Relaxed structures: CaBiS2Cl

In CaBiS2Cl, one Bi atom in 6 was replaced by Ge or Sb. All runs used one cell of 30 atoms, in which the atoms and the lattice relaxed.

CaBiS2Cl (C2/m), relaxed in PBEsol (GPAW):
{"group": "C2/m", "cell": {"a": 13.164, "b": 3.967, "c": 9.86, "beta": 92.63}, "sites": [["Bi", "4i", 0.2274, 0.5, 0.6918], ["Ca", "2a", 0, 0, 0], ["Ca", "2c", 0, 0, 0.5], ["Cl", "4i", 0.126, 0.5, 0.0929], ["S", "4i", 0.0995, 0, 0.7525], ["S", "4i", 0.1436, 0.5, 0.4473]]}

Ge substituting for Bi in CaBiS2Cl (C2/m), 1 in 6, spin-polarized, relaxed in r2SCAN (VASP):
30
Lattice="-6.684 -5.9766 0.0205 -6.684 5.9766 0.0205 0.2904 0 -9.9866" pbc="T T T"
Ca -13.065 0 -9.912
Cl -4.823 -3.913 -9.068
Cl -4.79 0 -9.073
Cl -4.823 3.913 -9.068
S -7.854 -1.827 -7.451
S -1.172 0 -7.526
S -7.854 1.827 -7.451
Bi -2.854 -2.032 -6.854
Bi -2.854 2.032 -6.854
Ge -9.012 0 -6.631
S -4.581 -3.978 -5.507
S -4.563 0 -5.507
S -4.581 3.978 -5.507
Ca -13.185 0 -5.066
Ca -6.502 -2.017 -4.968
Ca -6.502 2.017 -4.968
S -8.454 -3.984 -4.472
S -8.454 3.984 -4.472
S -8.404 0 -4.436
Bi -10.329 -1.998 -3.075
Bi -3.544 0 -3.085
Bi -10.329 1.998 -3.075
S -5.285 -1.962 -2.473
S -12.033 0 -2.491
S -5.285 1.962 -2.473
Cl -8.362 0 -0.952
Cl -8.36 -3.992 -0.863
Cl -8.36 3.992 -0.863
Ca -6.733 -1.97 -0.005
Ca -6.733 1.97 -0.005

Ge substituting for Bi in CaBiS2Cl (C2/m), 1 in 6, spin-polarized, relaxed in PBEsol (GPAW):
30
Lattice="-6.5788 -5.9014 0.032 -6.5788 5.9014 0.032 0.3035 0 -9.8337" pbc="T T T"
Ca -12.826 0 -9.745
Cl -4.727 -3.85 -8.878
Cl -4.679 0 -8.918
Cl -4.727 3.85 -8.878
S -1.103 0 -7.418
S -7.766 -1.78 -7.337
S -7.766 1.78 -7.337
Bi -2.806 -2.015 -6.804
Bi -2.806 2.015 -6.804
Ge -9.054 0 -6.428
S -4.438 -3.992 -5.438
S -4.486 0 -5.439
S -4.438 3.992 -5.438
Ca -6.375 -2.003 -4.933
Ca -12.981 0 -4.924
Ca -6.375 2.003 -4.933
S -8.317 -3.929 -4.387
S -8.317 3.929 -4.387
S -8.226 0 -4.278
Bi -10.077 -1.969 -2.976
Bi -3.473 0 -3.024
Bi -10.077 1.969 -2.976
S -5.215 -1.959 -2.44
S -11.807 0 -2.404
S -5.215 1.959 -2.44
Cl -8.249 -3.946 -0.856
Cl -8.267 0 -0.917
Cl -8.249 3.946 -0.856
Ca -6.638 -1.944 0.014
Ca -6.638 1.944 0.014

Sb substituting for Bi in CaBiS2Cl (C2/m), 1 in 6, relaxed in r2SCAN (VASP):
30
Lattice="-6.6759 -6.0047 0.0312 -6.6759 6.0047 0.0312 0.3059 0 -9.9939" pbc="T T T"
Ca -13.031 0 -9.913
Cl -4.755 -3.959 -9.088
Cl -4.749 0 -9.065
Cl -4.755 3.959 -9.088
S -1.118 0 -7.511
S -7.774 -1.928 -7.447
S -7.774 1.928 -7.447
Bi -2.798 -2.018 -6.862
Bi -2.798 2.018 -6.862
Sb -9.336 0 -6.808
S -4.585 -3.982 -5.481
S -4.564 0 -5.487
S -4.585 3.982 -5.481
Ca -6.509 -2 -4.953
Ca -13.174 0 -4.987
Ca -6.509 2 -4.953
S -8.454 0 -4.482
S -8.437 -4.002 -4.448
S -8.437 4.002 -4.448
Bi -3.554 0 -3.078
Bi -10.295 -2.011 -3.048
Bi -10.295 2.011 -3.048
S -5.272 -1.979 -2.456
S -11.982 0 -2.451
S -5.272 1.979 -2.456
Cl -8.329 -4.008 -0.85
Cl -8.327 0 -0.909
Cl -8.329 4.008 -0.85
Ca -6.697 -1.989 0.022
Ca -6.697 1.989 0.022

Sb substituting for Bi in CaBiS2Cl (C2/m), 1 in 6, relaxed in PBEsol (GPAW):
30
Lattice="-6.585 -5.9368 0.0605 -6.585 5.9368 0.0605 0.3461 0 -9.847" pbc="T T T"
Ca -12.798 0 -9.705
Cl -4.636 -3.911 -8.886
Cl -4.632 0 -8.876
Cl -4.636 3.911 -8.886
S -1.069 0 -7.41
S -7.657 -1.906 -7.32
S -7.657 1.906 -7.32
Bi -2.771 -1.995 -6.782
Bi -2.771 1.995 -6.782
Sb -9.257 0 -6.667
S -4.488 -3.952 -5.4
S -4.481 0 -5.401
S -4.488 3.952 -5.4
Ca -6.397 -1.982 -4.86
Ca -6.397 1.982 -4.86
Ca -12.982 0 -4.842
S -8.323 0 -4.357
S -8.31 -3.955 -4.334
S -8.31 3.955 -4.334
Bi -3.452 0 -2.999
Bi -10.086 -1.988 -2.936
Bi -10.086 1.988 -2.936
S -5.185 -1.962 -2.384
S -5.185 1.962 -2.384
S -11.792 0 -2.341
Cl -8.213 0 -0.896
Cl -8.216 -3.967 -0.831
Cl -8.216 3.967 -0.831
Ca -6.606 -1.968 0.055
Ca -6.606 1.968 0.055
